Relaxed point defects in SbZrInHf2Rb3CsO12 (P3m1)

Each is one defect in a periodic cell, named by the atoms that it adds and removes. Nearby atoms may have rearranged, and its site needn't be the most stable one. Unless it was free, the lattice is the bulk crystal's, which may come from another functional.

One interstitial Rb atom (Cs3Hf6In3O36Rb10Sb3Zr3, charge +1), loosely relaxed in r2SCAN:
64
Lattice="0 0 10.162 8.8284 5.0971 0 0 10.1941 0" pbc="T T T"
Sb 2.944 5.107 0.011
Sb 5.894 10.193 0.011
O 7.374 4.258 1.046
O 0.063 1.674 1.097
O 1.48 9.413 1.097
Rb 2.957 1.709 1.243
O 1.538 4.298 1.185
O 4.365 4.294 1.174
O 2.951 6.758 1.175
O 4.49 9.379 1.185
O 7.327 9.372 1.174
O 5.901 11.829 1.175
Rb 0.021 6.787 1.281
Rb 5.886 6.82 1.283
Zr 0.029 3.407 2.215
Zr 5.904 3.41 2.161
Zr 2.964 8.518 2.215
Rb 8.679 5.015 3.043
Rb 2.972 5.141 3.463
Rb 5.938 10.198 3.464
O 4.548 2.625 3.67
O 5.953 5.058 3.713
O 3.002 10.188 3.748
O 7.357 12.821 3.712
O 1.495 2.602 3.75
O 0.027 5.06 3.753
O 1.558 7.742 3.758
O 4.395 7.687 3.755
O 7.483 7.673 3.758
Hf 3.126 1.805 4.765
Hf 0.02 6.826 4.817
Hf 5.922 6.799 4.818
In 5.895 3.403 5.265
In 0.05 3.468 5.341
In 3.031 8.502 5.341
Rb 0.83 10.663 5.517
O 5.681 5.302 6.315
O 7.434 12.466 6.316
O 4.327 2.501 6.353
O 1.796 2.624 6.361
O 0.116 5.312 6.386
O 7.301 7.407 6.373
O 4.659 7.639 6.388
O 1.238 7.716 6.373
O 3.177 10.438 6.359
Rb 2.953 5.147 6.716
Rb 5.937 10.179 6.715
Rb 7.956 4.598 7.217
Hf 2.982 1.722 7.914
Hf 0.024 6.714 7.973
Hf 5.825 6.859 7.974
O 1.364 0.788 8.805
Cs 0.009 3.377 8.804
Cs 2.927 8.516 8.804
Cs 5.763 3.328 8.915
O 2.937 3.44 9.023
O 1.523 5.909 9.008
O 4.357 5.942 9.007
O 5.877 8.56 9.007
O 4.448 11.02 9.023
O 7.324 10.998 9.007
O 7.302 5.997 9.132
O 0.015 8.425 9.131
Sb 0.022 0.014 10.11

One interstitial Hf atom (Cs3Hf7In3O36Rb9Sb3Zr3, charge +4), loosely relaxed in r2SCAN:
64
Lattice="0 0 10.162 8.8284 5.0971 0 0 10.1941 0" pbc="T T T"
O 4.388 4.261 1.042
O 0.025 1.626 1.112
O 1.529 4.243 1.061
O 2.973 6.743 1.058
O 7.326 9.342 1.127
O 1.456 9.368 1.127
O 4.488 9.353 1.112
Rb 0.052 6.763 1.242
Rb 5.913 6.781 1.212
O 5.921 11.799 1.162
Rb 2.967 11.87 1.214
O 7.453 14.454 1.164
Zr 5.9 13.58 2.091
Zr 2.964 8.503 2.156
Zr 8.827 8.469 2.158
Rb 2.992 5.063 3.227
Rb 5.905 10.144 3.402
Rb 0.052 10.196 3.404
O 1.448 2.56 3.696
O 0.062 5.024 3.717
O 1.566 7.624 3.719
O 4.388 7.651 3.693
O 7.42 7.667 3.715
O 2.956 10.127 3.714
O 7.266 12.792 3.691
O 5.939 4.947 3.785
O 4.567 12.773 3.784
Hf 2.945 1.704 4.73
Hf 5.881 6.79 4.729
Hf 8.798 11.908 4.725
Hf 5.982 13.534 5.147
In 0.003 3.373 5.284
In 2.964 8.507 5.281
Rb 2.441 5.397 6.116
O 1.749 2.504 6.321
O 4.406 2.563 6.334
O 5.85 5.089 6.337
O 4.593 7.436 6.317
O 7.21 7.445 6.318
O 1.216 7.638 6.306
O 3.03 10.415 6.319
O 8.707 10.414 6.306
O 7.427 12.699 6.268
Rb 0.028 10.178 6.662
Rb 5.912 10.168 6.662
In 4.351 4.268 7.544
Hf 0.031 6.773 7.892
Hf 6.025 6.899 7.901
Hf 2.917 11.71 7.902
Cs 0.061 3.378 8.762
O 1.58 5.878 8.831
Cs 2.987 8.447 8.763
O 3.007 3.446 8.872
O 4.395 5.854 8.862
O 7.415 5.874 8.953
O 0.082 8.508 8.979
O 5.925 8.527 8.959
O 1.455 10.986 8.957
O 4.501 11.022 8.952
O 7.381 10.959 8.977
Cs 6.236 13.389 9.073
Sb 2.905 5.115 10.128
Sb 0.042 10.179 10.138
Sb 5.915 10.159 10.136

One interstitial Hf atom (Cs3Hf7In3O36Rb9Sb3Zr3, charge +3, atomic moments summing to 0.9 μB), loosely relaxed in r2SCAN:
64
Lattice="0 0 10.162 8.8284 5.0971 0 0 10.1941 0" pbc="T T T"
O 1.536 4.244 1.045
O 4.422 4.24 1.031
O 2.976 6.738 1.044
O 0.044 1.621 1.132
O 4.501 9.342 1.134
O 7.34 9.335 1.142
O 1.468 9.359 1.141
Rb 0.055 6.761 1.228
Rb 5.929 6.776 1.229
O 5.931 11.794 1.161
Rb 2.98 11.861 1.229
O 7.464 14.448 1.161
Zr 5.92 13.57 2.094
Zr 0.018 3.37 2.173
Zr 2.973 8.488 2.172
Rb 3.067 5.022 3.118
Rb 5.907 10.142 3.421
Rb 0.054 10.197 3.421
O 1.455 2.578 3.719
O 0.037 5.035 3.719
O 1.541 7.641 3.72
O 4.378 7.64 3.719
O 7.42 7.645 3.728
O 2.972 10.136 3.726
O 7.248 12.804 3.702
O 5.906 4.957 3.77
O 4.542 12.791 3.77
Hf 8.755 11.932 4.734
Hf 5.884 6.761 4.77
Hf 2.969 11.907 4.769
Hf 5.947 13.553 5.202
In 2.956 8.52 5.295
In 8.811 8.466 5.296
Rb 2.27 5.482 5.738
O 1.763 2.529 6.344
O 4.572 7.396 6.343
O 7.198 7.489 6.342
O 1.173 7.697 6.324
O 2.996 10.403 6.343
O 8.629 10.419 6.324
O 7.428 12.698 6.27
O 6.006 5.108 6.36
O 4.461 12.626 6.361
Rb 5.892 10.139 6.683
Rb 0.046 10.209 6.682
In 4.107 4.42 7.344
Hf 0.03 6.774 7.899
Hf 6.03 6.862 7.928
Hf 2.954 11.728 7.927
Cs 0.08 3.38 8.76
O 1.614 5.86 8.79
Cs 2.995 8.429 8.76
O 3.074 3.41 8.922
O 4.466 5.82 8.923
O 7.45 5.89 8.976
O 0.072 8.504 8.991
O 5.939 8.51 8.979
O 1.48 10.983 8.977
O 4.505 10.984 8.977
O 7.38 10.97 8.991
Cs 6.152 13.434 8.966
Sb 2.94 5.095 10.099
Sb 0.055 10.168 10.145
Sb 5.932 10.154 10.146

One interstitial Zr atom (Cs3Hf6In3O36Rb9Sb3Zr4, charge +4), loosely relaxed in r2SCAN:
64
Lattice="0 0 10.162 8.8284 5.0971 0 0 10.1941 0" pbc="T T T"
O 4.39 4.258 1.039
O 0.024 1.625 1.112
O 1.529 4.243 1.06
O 2.973 6.745 1.059
O 7.327 9.343 1.129
O 1.455 9.366 1.127
O 4.487 9.356 1.113
Rb 0.053 6.761 1.241
Rb 5.914 6.783 1.212
O 5.922 11.8 1.158
Rb 2.964 11.87 1.211
O 7.454 14.452 1.16
Zr 5.9 13.581 2.087
Zr 0 3.369 2.157
Zr 2.964 8.506 2.158
Rb 2.997 5.063 3.215
Rb 5.903 10.146 3.4
Rb 0.05 10.199 3.401
O 1.448 2.562 3.692
O 0.067 5.023 3.716
O 1.568 7.62 3.718
O 4.389 7.656 3.694
O 7.419 7.671 3.718
O 2.95 10.126 3.714
O 7.278 12.786 3.679
O 5.936 4.958 3.773
O 4.556 12.764 3.772
Hf 2.937 1.701 4.729
Hf 5.879 6.793 4.731
Hf 8.805 11.903 4.723
Zr 5.985 13.53 5.151
In 0.001 3.369 5.283
In 2.964 8.504 5.283
Rb 2.434 5.379 6.115
O 1.732 2.49 6.32
O 4.378 2.568 6.35
O 4.588 7.438 6.319
O 7.207 7.452 6.32
O 1.221 7.631 6.306
O 3.034 10.414 6.319
O 8.707 10.41 6.305
O 7.439 12.691 6.277
O 5.85 5.108 6.351
Rb 0.032 10.178 6.661
Rb 5.911 10.167 6.667
In 4.354 4.28 7.555
Hf 0.038 6.769 7.893
Hf 6.026 6.901 7.902
Hf 2.919 11.711 7.9
Cs 0.059 3.381 8.765
O 1.585 5.877 8.832
Cs 2.987 8.452 8.762
O 3.006 3.45 8.872
O 4.398 5.86 8.874
O 7.416 5.872 8.95
O 0.082 8.507 8.977
O 5.926 8.53 8.96
O 1.456 10.985 8.957
O 4.504 11.025 8.953
O 7.384 10.96 8.977
Cs 6.238 13.386 9.069
Sb 2.906 5.115 10.132
Sb 0.044 10.181 10.136
Sb 5.918 10.158 10.136

One interstitial Zr atom (Cs3Hf6In3O36Rb9Sb3Zr4, charge +3, atomic moments summing to 0.9 μB), loosely relaxed in r2SCAN:
64
Lattice="0 0 10.162 8.8284 5.0971 0 0 10.1941 0" pbc="T T T"
O 1.536 4.244 1.045
O 4.422 4.24 1.028
O 2.976 6.738 1.044
O 0.043 1.62 1.133
O 4.501 9.343 1.135
O 7.341 9.336 1.143
O 1.468 9.358 1.141
Rb 0.056 6.761 1.227
Rb 5.929 6.777 1.229
O 5.931 11.795 1.158
Rb 2.979 11.861 1.228
O 7.463 14.448 1.159
Zr 5.919 13.57 2.091
Zr 0.019 3.37 2.173
Zr 2.974 8.489 2.173
Rb 3.068 5.023 3.117
Rb 5.907 10.143 3.42
Rb 0.052 10.196 3.42
O 1.453 2.576 3.717
O 0.042 5.034 3.718
O 1.545 7.637 3.72
O 4.379 7.645 3.719
O 7.42 7.649 3.728
O 2.968 10.134 3.726
O 7.259 12.797 3.69
O 5.905 4.971 3.757
O 4.53 12.784 3.758
Hf 8.761 11.928 4.731
Hf 5.884 6.767 4.771
Hf 2.963 11.903 4.769
Zr 5.946 13.553 5.21
In 2.956 8.517 5.296
In 8.811 8.466 5.296
Rb 2.273 5.475 5.738
O 1.755 2.526 6.343
O 4.57 7.4 6.343
O 7.197 7.499 6.343
O 1.178 7.693 6.323
O 2.988 10.398 6.343
O 8.633 10.417 6.324
O 7.442 12.69 6.278
O 6.011 5.134 6.373
O 4.439 12.61 6.375
Rb 5.892 10.138 6.683
Rb 0.047 10.209 6.682
In 4.106 4.424 7.348
Hf 0.035 6.772 7.9
Hf 6.033 6.865 7.928
Hf 2.954 11.726 7.925
Cs 0.08 3.38 8.761
O 1.618 5.858 8.788
Cs 2.995 8.429 8.761
O 3.073 3.412 8.919
O 4.464 5.822 8.922
O 7.45 5.891 8.976
O 0.072 8.503 8.99
O 5.939 8.513 8.98
O 1.479 10.982 8.979
O 4.504 10.985 8.978
O 7.382 10.971 8.991
Cs 6.154 13.433 8.967
Sb 2.94 5.095 10.101
Sb 0.055 10.168 10.145
Sb 5.932 10.155 10.146

One interstitial Sb atom (Cs3Hf6In3O36Rb9Sb4Zr3, charge +5), loosely relaxed in r2SCAN:
64
Lattice="0 0 10.162 8.8284 5.0971 0 0 10.1941 0" pbc="T T T"
O 4.395 4.258 1.03
O 0.024 1.623 1.117
O 1.534 4.239 1.063
O 2.981 6.743 1.059
O 7.33 9.345 1.137
O 1.456 9.367 1.135
O 4.489 9.359 1.118
Rb 5.916 6.79 1.225
O 5.925 11.798 1.15
Rb 2.961 11.867 1.226
O 7.456 14.452 1.153
Rb 0.063 6.759 1.258
Zr 5.909 13.576 2.024
Zr 2.967 8.508 2.155
Zr 8.826 8.463 2.158
Rb 2.996 5.065 3.221
Rb 5.906 10.149 3.407
Rb 0.052 10.198 3.409
O 1.444 2.564 3.714
O 0.069 5.023 3.735
O 1.573 7.622 3.736
O 4.386 7.66 3.711
O 7.415 7.67 3.727
O 2.954 10.131 3.726
O 7.248 12.805 3.681
O 5.935 4.918 3.789
O 4.589 12.792 3.786
Hf 2.922 1.697 4.747
Hf 5.876 6.814 4.745
Hf 8.814 11.902 4.722
Sb 5.962 13.543 5.078
In 2.958 8.513 5.295
In 8.823 8.474 5.296
Rb 2.439 5.401 6.093
O 7.349 12.746 6.189
O 1.766 2.509 6.343
O 4.44 2.627 6.261
O 5.814 5.023 6.263
O 4.598 7.417 6.338
O 7.198 7.439 6.331
O 1.176 7.635 6.323
O 3.031 10.429 6.333
O 8.69 10.451 6.323
Rb 0.016 10.174 6.665
Rb 5.909 10.183 6.666
In 4.335 4.275 7.548
Hf 0.077 6.748 7.948
Hf 6.026 6.919 7.938
Hf 2.903 11.7 7.939
Cs 0.06 3.371 8.771
O 1.603 5.864 8.834
Cs 2.996 8.449 8.771
O 3.013 3.441 8.875
O 4.404 5.851 8.864
O 7.415 5.869 8.955
O 0.092 8.501 8.992
O 5.929 8.534 8.972
O 1.452 10.978 8.972
O 4.508 11.026 8.957
O 7.393 10.956 8.991
Cs 6.255 13.38 9.02
Sb 2.914 5.11 10.141
Sb 0.042 10.175 10.145
Sb 5.921 10.158 10.144

One interstitial Sb atom (Cs3Hf6In3O36Rb9Sb4Zr3, charge +3), loosely relaxed in r2SCAN:
64
Lattice="0 0 10.162 8.8284 5.0971 0 0 10.1941 0" pbc="T T T"
Sb 4.016 2.32 0.366
O 4.475 4.229 1.004
O 5.899 11.956 1.006
O 1.623 4.212 1.119
O 7.412 4.28 1.149
O 4.459 9.493 1.12
O 2.998 6.724 1.17
Rb 0.015 6.78 1.216
Rb 5.879 6.817 1.215
O 8.65 6.756 1.159
O 1.346 9.21 1.158
O 7.322 9.429 1.169
Rb 2.139 11.425 2.002
Zr 2.966 8.42 2.243
Zr 8.775 8.553 2.242
Zr 6.076 3.507 2.372
Rb 2.966 5.064 3.42
Rb 5.869 10.231 3.42
Rb 8.748 5.051 3.564
O 4.48 2.587 3.723
O 5.908 5.064 3.687
O 1.566 7.655 3.717
O 4.38 7.66 3.685
O 7.413 7.722 3.716
O 8.824 10.157 3.687
O 7.339 12.778 3.686
O 1.395 2.664 3.92
O 3.007 10.071 3.922
Hf 0.044 6.782 4.795
Hf 5.895 6.843 4.795
Hf 2.984 1.723 4.868
In 5.872 3.391 5.354
In 2.958 8.47 5.365
In 8.813 8.523 5.365
O 0.031 5.301 6.341
O 5.898 5.303 6.296
O 4.606 7.573 6.341
O 7.54 12.652 6.296
O 4.241 2.45 6.365
O 1.318 7.55 6.351
O 7.197 7.561 6.351
O 1.627 2.462 6.453
O 2.944 10.374 6.454
Rb 0.007 0.005 6.708
Rb 2.962 5.108 6.659
Rb 5.904 10.207 6.659
Hf 2.828 1.633 7.81
Hf 0.026 6.804 7.888
Hf 5.905 6.816 7.888
Cs 6.075 3.509 8.595
Cs 0.036 3.405 8.825
Cs 2.965 8.527 8.826
O 3.138 3.441 8.993
O 1.53 5.93 8.951
O 4.381 5.949 8.961
O 7.42 5.944 8.951
O 0.028 8.552 8.95
O 5.899 8.556 8.952
O 7.34 11.016 8.962
O 4.547 11.193 8.993
O 1.482 0.857 9.098
Sb 8.807 5.085 10.136
Sb 2.933 5.204 10.102
Sb 5.971 10.134 10.103

One interstitial Sb atom (Cs3Hf6In3O36Rb9Sb4Zr3, charge +4, atomic moments summing to 0.9 μB), loosely relaxed in r2SCAN:
64
Lattice="0 0 10.162 8.8284 5.0971 0 0 10.1941 0" pbc="T T T"
O 4.395 4.257 1.031
O 0.022 1.623 1.121
O 1.536 4.241 1.06
O 2.978 6.74 1.058
O 7.328 9.347 1.136
O 1.453 9.365 1.136
O 4.489 9.36 1.122
Rb 0.06 6.759 1.242
Rb 5.915 6.788 1.217
O 5.924 11.804 1.153
Rb 2.963 11.868 1.218
O 7.452 14.45 1.153
Zr 5.9 13.582 2.058
Zr 0.002 3.37 2.161
Zr 2.967 8.502 2.161
Rb 3.003 5.059 3.218
Rb 0.048 10.197 3.408
Rb 5.905 10.15 3.408
O 1.447 2.563 3.695
O 0.075 5.018 3.717
O 1.579 7.617 3.72
O 4.387 7.655 3.693
O 7.419 7.674 3.725
O 2.95 10.125 3.722
O 7.292 12.778 3.664
O 5.936 4.968 3.757
O 4.55 12.763 3.76
Hf 2.918 1.697 4.748
Hf 0.004 6.791 4.724
Hf 5.873 6.816 4.748
Sb 6.004 13.523 5.11
In 2.963 8.513 5.289
In 8.824 8.467 5.291
Rb 2.455 5.387 6.102
O 1.699 2.474 6.327
O 4.593 7.491 6.324
O 7.201 7.475 6.333
O 1.227 7.625 6.314
O 3.005 10.409 6.333
O 8.725 10.411 6.313
O 7.476 12.667 6.262
O 4.303 2.546 6.361
O 5.819 5.191 6.363
Rb 0.013 10.173 6.667
Rb 5.909 10.186 6.667
In 4.354 4.272 7.528
Hf 0.056 6.761 7.91
Hf 6.025 6.909 7.914
Hf 2.911 11.708 7.914
Cs 0.06 3.377 8.77
O 1.591 5.873 8.833
Cs 2.99 8.449 8.77
O 3.011 3.452 8.868
O 4.396 5.852 8.864
O 7.413 5.875 8.96
O 0.086 8.504 8.984
O 5.924 8.537 8.972
O 1.449 10.984 8.971
O 4.5 11.025 8.96
O 7.389 10.959 8.983
Cs 6.247 13.382 9.045
Sb 2.913 5.111 10.124
Sb 0.043 10.179 10.141
Sb 5.918 10.16 10.14

One interstitial Sb atom (Cs3Hf6In3O36Rb9Sb4Zr3, charge +2, atomic moments summing to 1 μB), loosely relaxed in r2SCAN:
64
Lattice="0 0 10.162 8.8284 5.0971 0 0 10.1941 0" pbc="T T T"
Sb 4.051 12.484 0.347
O 4.453 4.238 1.008
O 5.91 12.095 1.048
O 1.623 4.203 1.126
O 7.402 4.322 1.15
O 2.977 6.699 1.178
O 8.671 6.745 1.158
Rb 5.875 6.838 1.217
O 1.3 9.196 1.171
O 4.317 9.434 1.246
O 7.393 9.382 1.195
Rb 8.82 11.862 1.214
Rb 2.178 11.395 1.99
Zr 8.82 8.527 2.243
Zr 2.935 8.396 2.253
Zr 6.063 3.537 2.356
Rb 2.958 5.064 3.422
Rb 5.859 10.225 3.376
Rb 8.752 5.062 3.555
O 4.464 2.587 3.723
O 5.884 5.092 3.697
O 4.349 7.644 3.72
O 1.526 7.652 3.748
O 7.41 7.714 3.72
O 8.819 10.151 3.701
O 7.325 12.792 3.695
O 1.395 2.657 3.901
O 2.977 10.067 3.957
Hf 0.034 6.781 4.799
Hf 5.89 6.849 4.794
Hf 2.97 1.724 4.867
In 5.87 13.579 5.334
In 2.962 8.474 5.382
In 8.799 8.528 5.355
O 4.221 2.484 6.346
O 0.044 5.304 6.342
O 5.907 5.285 6.285
O 7.209 7.536 6.345
O 7.548 12.665 6.298
O 1.612 2.494 6.424
O 1.333 7.558 6.358
O 4.606 7.56 6.356
O 2.941 10.388 6.472
Rb 2.963 5.12 6.661
Rb 0.028 10.198 6.701
Rb 5.898 10.203 6.662
Hf 2.803 1.663 7.811
Hf 0.06 6.813 7.89
Hf 5.915 6.771 7.879
Cs 6.096 13.695 8.59
Cs 0.047 3.398 8.819
O 7.442 5.928 8.944
Cs 3.005 8.546 8.856
O 5.952 8.476 8.892
O 0.044 8.56 8.95
O 7.409 11.021 8.908
O 4.5 11.32 8.885
O 3.117 3.467 8.995
O 1.551 5.938 8.955
O 4.389 5.937 8.965
O 1.48 0.855 9.099
Sb 2.938 5.189 10.108
Sb 6.025 10.073 10.078
Sb 8.815 15.278 10.14

One interstitial In atom (Cs3Hf6In4O36Rb9Sb3Zr3, charge +3), loosely relaxed in r2SCAN:
64
Lattice="0 0 10.162 8.8284 5.0971 0 0 10.1941 0" pbc="T T T"
In 4.403 2.542 0.054
O 7.383 4.264 1.126
O 1.552 4.261 1.153
O 4.354 4.269 1.164
O 8.77 6.729 1.186
Rb 0.001 6.799 1.247
O 2.954 6.75 1.186
Rb 5.887 6.797 1.247
O 1.383 9.33 1.185
O 4.465 9.409 1.153
O 7.322 9.378 1.185
O 5.874 11.831 1.164
Rb 2.538 1.467 1.615
Zr 2.95 8.47 2.248
Zr 8.809 8.516 2.248
Zr 6.052 3.496 2.396
Rb 0.013 0.009 3.482
Rb 2.945 5.094 3.457
Rb 5.882 10.201 3.456
O 4.485 2.591 3.746
O 0.009 5.036 3.734
O 5.917 5.062 3.702
O 1.551 7.676 3.747
O 4.365 7.686 3.735
O 7.422 7.701 3.747
O 7.341 12.789 3.704
O 1.417 2.587 3.792
O 2.948 10.129 3.791
Hf 2.958 1.709 4.811
Hf 0.039 6.781 4.816
Hf 5.891 6.838 4.816
In 5.85 3.377 5.347
In 2.945 8.465 5.351
In 8.803 8.512 5.352
O 5.884 5.296 6.303
O 7.528 12.642 6.305
O 1.606 2.448 6.392
O 4.222 2.437 6.378
O 0.012 5.29 6.375
O 1.306 7.53 6.376
O 4.587 7.56 6.376
O 7.174 7.56 6.376
O 2.923 10.361 6.391
Rb -0.001 -0.001 6.669
Rb 2.953 5.097 6.7
Rb 5.89 10.202 6.699
Hf 2.804 1.619 7.796
Hf 0.022 6.776 7.915
Hf 5.879 6.825 7.915
Cs 6.18 3.569 8.459
Cs 0.007 3.399 8.831
Cs 2.947 8.501 8.83
O 1.441 0.832 9.029
O 2.976 3.433 9.016
O 1.504 5.93 8.981
O 4.375 5.895 9.005
O 7.415 5.95 8.97
O 0.032 8.544 8.971
O 5.887 8.531 8.981
O 7.293 11.035 9.004
O 4.461 11.055 9.016
Sb 8.82 5.093 10.15
Sb 2.891 5.201 10.158
Sb 5.949 10.098 10.157

One interstitial In atom (Cs3Hf6In4O36Rb9Sb3Zr3, charge +1), loosely relaxed in r2SCAN:
64
Lattice="0 0 10.162 8.8284 5.0971 0 0 10.1941 0" pbc="T T T"
In 4.285 2.73 0.042
O 5.812 11.864 1.111
O 7.426 14.439 1.118
O 8.738 6.704 1.188
Rb 5.843 6.765 1.23
O 2.894 6.866 1.215
O 1.379 9.36 1.186
O 4.445 9.426 1.152
O 7.248 9.401 1.195
O 1.361 4.259 1.331
Rb 8.825 11.885 1.26
O 4.509 4.153 1.459
Rb 2.527 1.506 1.611
Zr 2.945 8.535 2.25
Zr 8.731 8.494 2.256
Zr 6.109 13.621 2.38
Rb 2.931 5.071 3.437
Rb 0.009 10.191 3.483
Rb 5.859 10.177 3.461
O 5.972 5.007 3.748
O 4.357 7.651 3.721
O 2.932 10.13 3.747
O 1.4 2.555 3.809
O 1.536 7.663 3.756
O 7.369 7.657 3.756
O 8.786 10.1 3.801
O 4.51 12.726 3.768
O 7.367 12.693 3.753
Hf 0.047 6.754 4.841
Hf 5.896 6.805 4.813
Hf 2.971 11.872 4.806
In 2.956 8.409 5.324
In 5.844 13.565 5.34
In 0.018 3.398 5.357
O 5.915 5.298 6.316
O 4.641 7.601 6.345
O 7.237 7.569 6.343
O 2.975 10.277 6.305
O 4.266 12.539 6.344
O 7.521 12.665 6.316
O 1.625 2.362 6.376
O 0.023 5.282 6.413
O 1.306 7.544 6.38
Rb 0 0.001 6.658
Rb 2.974 5.089 6.73
Rb 5.929 10.206 6.687
Hf 2.839 11.693 7.793
Hf 5.944 6.89 7.911
Hf 8.795 11.92 7.912
Cs 6.158 3.607 8.458
O 3.028 3.226 8.701
Cs 2.962 8.514 8.814
Cs 0.079 3.435 8.87
O 4.471 6.068 8.872
O 7.451 5.977 8.97
O 1.431 6.079 8.961
O 0.012 8.583 8.958
O 5.922 8.605 8.967
O 1.43 10.999 9.033
O 7.282 11.074 9.006
O 4.468 11.089 9.065
Sb 2.845 5.316 10.143
Sb 8.82 5.101 10.151
Sb 5.912 10.163 10.157

One interstitial In atom (Cs3Hf6In4O36Rb9Sb3Zr3, charge +2, atomic moments summing to 1 μB), loosely relaxed in r2SCAN:
64
Lattice="0 0 10.162 8.8284 5.0971 0 0 10.1941 0" pbc="T T T"
In 4.366 2.591 0.049
O 5.862 11.83 1.143
O 7.405 14.451 1.124
O 1.46 4.25 1.236
O 8.753 6.719 1.186
O 2.923 6.819 1.223
Rb 5.864 6.782 1.239
O 1.381 9.35 1.185
O 4.459 9.417 1.153
O 7.293 9.38 1.188
O 4.449 4.19 1.307
Rb 8.823 11.898 1.254
Rb 2.524 1.499 1.612
Zr 2.948 8.519 2.256
Zr 8.776 8.507 2.252
Zr 6.071 13.668 2.384
Rb 2.943 5.087 3.449
Rb 0.008 0.005 3.482
Rb 5.876 10.195 3.457
O 5.938 5.043 3.719
O 4.363 7.679 3.735
O 7.399 7.684 3.75
O 7.353 12.746 3.723
O 1.409 2.574 3.804
O 1.544 7.679 3.755
O 2.943 10.137 3.768
O 8.819 10.122 3.758
O 4.496 12.76 3.76
Hf 0.04 6.773 4.821
Hf 5.894 6.827 4.813
Hf 2.964 11.889 4.814
In 5.847 3.375 5.34
In 2.949 8.441 5.343
In 8.824 8.507 5.351
O 5.902 5.297 6.302
O 7.521 12.655 6.307
O 1.615 2.411 6.388
O 0.009 5.288 6.385
O 1.303 7.536 6.377
O 4.611 7.575 6.364
O 7.205 7.566 6.356
O 2.948 10.32 6.351
O 4.24 12.593 6.366
Rb 2.959 5.088 6.729
Rb 0.003 10.193 6.662
Rb 5.903 10.202 6.691
Hf 2.819 11.765 7.799
Hf 5.91 6.853 7.91
Hf 8.812 11.901 7.908
Cs 6.165 3.596 8.454
Cs 0.041 3.416 8.843
Cs 2.951 8.507 8.822
O 2.993 3.294 8.877
O 4.439 5.976 8.94
O 1.45 6.007 8.964
O 7.436 5.963 8.966
O 0.017 8.562 8.966
O 5.907 8.558 8.974
O 1.433 11.004 9.026
O 4.474 11.048 9.033
O 7.285 11.05 9.001
Sb 8.819 5.097 10.149
Sb 2.854 5.274 10.16
Sb 5.937 10.12 10.155

O in place of one Cs atom (Cs2Hf6In3O37Rb9Sb3Zr3, charge +1), loosely relaxed in r2SCAN:
63
Lattice="0 0 10.162 8.8284 5.0971 0 0 10.1941 0" pbc="T T T"
Sb 5.914 10.232 0.009
Sb 0.151 10.131 0.113
O 4.394 4.287 1.138
O 0.035 1.601 1.186
O 1.549 4.285 1.183
O 7.446 4.302 1.162
O 2.981 6.733 1.153
Rb 5.917 6.809 1.175
O 1.498 9.34 1.248
O 4.5 9.387 1.174
O 7.309 9.376 1.151
O 5.91 11.858 1.173
Rb 0.026 6.777 1.276
Rb 2.971 11.906 1.284
Zr 0.012 3.4 2.145
Zr 5.896 3.414 2.218
Zr 3.036 8.456 2.245
Rb 2.951 5.085 3.443
Rb 0.035 10.197 3.5
Rb 5.923 10.204 3.46
O 4.491 2.595 3.75
O 5.907 5.026 3.723
O 7.41 7.645 3.655
O 4.387 7.671 3.71
O 7.322 12.792 3.741
O 1.425 2.589 3.77
O 0.001 5.029 3.763
O 1.562 7.662 3.769
O 2.984 10.13 3.777
Hf 5.906 6.8 4.704
Hf 2.95 1.713 4.832
Hf 0.004 6.806 4.828
In 2.884 8.541 5.347
In 5.887 13.585 5.346
In 0.026 3.424 5.362
O 7.14 7.623 6.213
O 4.532 7.605 6.333
O 1.621 2.451 6.398
O 4.224 2.484 6.379
O 0 5.309 6.388
O 5.9 5.33 6.358
O 1.284 7.565 6.391
O 2.914 10.413 6.403
O 7.52 12.658 6.377
Rb 2.901 5.086 6.699
Rb 8.816 5.122 6.746
Rb 5.882 10.243 6.714
Hf 5.731 6.869 7.761
Hf 2.855 1.758 7.963
Hf 0.006 6.703 7.963
O 7.62 7.207 8.684
Cs 2.914 8.515 8.828
Cs 5.891 13.591 8.802
O 1.413 0.832 9.045
O 2.932 3.46 9.005
O 1.519 5.918 9.003
O 4.386 5.941 8.951
O 7.416 5.885 9.042
O 0 8.565 9.04
O 5.81 8.594 8.985
O 4.455 11.04 9.014
O 7.322 11.005 9.005
Sb 2.929 5.09 10.143

O in place of one Cs atom (Cs2Hf6In3O37Rb9Sb3Zr3, charge -1), loosely relaxed in r2SCAN:
63
Lattice="0 0 10.162 8.8284 5.0971 0 0 10.1941 0" pbc="T T T"
Sb 0.098 10.142 0.071
O 0.056 1.596 1.195
O 1.554 4.291 1.188
O 4.382 4.276 1.162
O 2.968 6.737 1.176
Rb 5.906 6.806 1.207
O 1.458 9.338 1.235
O 4.472 9.395 1.19
O 7.296 9.371 1.159
O 5.902 11.841 1.177
O 7.438 14.467 1.187
Rb 2.958 1.714 1.279
Rb 0.013 6.761 1.278
Zr 0.001 3.383 2.145
Zr 5.89 3.4 2.227
Zr 3 8.473 2.246
Rb 2.937 5.085 3.459
Rb 0.019 10.194 3.493
Rb 5.924 10.191 3.47
O 7.442 7.6 3.638
O 5.865 5.024 3.727
O 4.379 7.695 3.706
O 4.485 12.759 3.749
O 1.435 2.598 3.759
O 1.548 7.66 3.773
O 2.957 10.135 3.778
O 8.816 10.13 3.767
O 7.322 12.788 3.754
Hf 5.896 6.836 4.75
Hf 2.939 1.721 4.842
Hf 0.004 6.797 4.848
In 5.897 3.436 5.348
In 2.918 8.524 5.361
In 8.824 8.52 5.371
O 6.984 7.88 6.162
O 6.027 5.373 6.344
O 4.506 7.516 6.339
O 1.605 2.444 6.381
O 4.218 2.534 6.37
O 0.029 5.314 6.39
O 1.293 7.57 6.391
O 2.947 10.415 6.396
O 7.509 12.649 6.382
Rb 2.925 5.103 6.722
Rb 0.029 10.155 6.733
Rb 5.846 10.31 6.723
Hf 5.893 6.962 7.845
Hf 2.849 1.749 7.979
Hf 0.003 6.712 7.974
O 7.874 6.976 8.288
Cs 5.884 3.422 8.802
Cs 2.928 8.494 8.823
O 2.919 3.461 9.006
O 1.512 5.915 9.015
O 4.393 5.943 8.981
O 0.014 8.513 9.047
O 5.775 8.614 8.985
O 7.31 11.018 9.006
O 4.422 11.08 9.022
O 7.38 5.852 9.146
O 1.453 10.978 9.053
Sb 2.947 5.098 10.14
Sb 5.886 10.21 10.145
